Relaxed structures: Fm-3m TiC(100) on Fm-3m Ni(100)

5 cells of TiC(100) on 8 of Ni(100), with [031] along [001]; the film is strained by +1.4% and +1.4% in the plane and −0.5% along its normal. The learned potential PET-MAD placed the film on the substrate, for up to three pairs of terminations. DFT then relaxed up to 6 Å on each side of the interface, with the rest of the substrate held and the rest of the film rigid, and the same atoms of each slab alone.

The strained slab of Fm-3m TiC(100) alone (30 C and 30 Ti atoms), relaxed in r2SCAN+rVV10:
60
Lattice="4.9059 4.9059 0 -4.9059 4.9059 0 0 0 24" pbc="T T F"
C -0.238 1.713 6.628
C 0.743 4.656 6.628
C -2.2 5.638 6.628
C 1.724 7.6 6.628
C -1.219 8.581 6.628
Ti 1.725 2.694 6.713
Ti -1.219 3.675 6.713
Ti -4.162 4.657 6.713
Ti 2.706 5.638 6.713
Ti -0.238 6.619 6.713
Ti -0.238 1.713 8.79
C 1.725 2.694 8.773
C -1.219 3.675 8.773
C -4.162 4.657 8.773
Ti 0.744 4.657 8.79
Ti -2.2 5.638 8.79
C 2.706 5.638 8.773
C -0.238 6.619 8.773
Ti 1.725 7.6 8.79
Ti -1.219 8.582 8.791
C -0.237 1.713 10.918
Ti 1.725 2.694 10.93
Ti -1.218 3.675 10.93
Ti -4.162 4.657 10.93
C 0.744 4.656 10.918
C -2.2 5.638 10.918
Ti 2.706 5.638 10.93
Ti -0.237 6.619 10.93
C 1.725 7.6 10.918
C -1.219 8.581 10.918
Ti -0.237 1.714 13.073
C 1.726 2.692 13.08
C -1.218 3.674 13.08
C -4.161 4.655 13.08
Ti 0.744 4.658 13.073
Ti -2.199 5.639 13.073
C 2.707 5.636 13.08
C -0.237 6.617 13.08
Ti 1.725 7.601 13.073
Ti -1.218 8.582 13.073
C -0.239 1.712 15.221
Ti 1.725 2.695 15.207
Ti -1.218 3.676 15.207
Ti -4.162 4.657 15.207
C 0.742 4.655 15.221
C -2.201 5.636 15.221
Ti 2.707 5.639 15.207
Ti -0.237 6.62 15.207
C 1.724 7.599 15.221
C -1.22 8.58 15.221
Ti -0.238 1.713 17.282
Ti 0.743 4.657 17.282
Ti -2.2 5.638 17.282
Ti 1.725 7.6 17.282
Ti -1.219 8.582 17.282
C 1.725 2.693 17.376
C -1.219 3.675 17.376
C -4.162 4.656 17.376
C 2.706 5.637 17.376
C -0.238 6.618 17.376
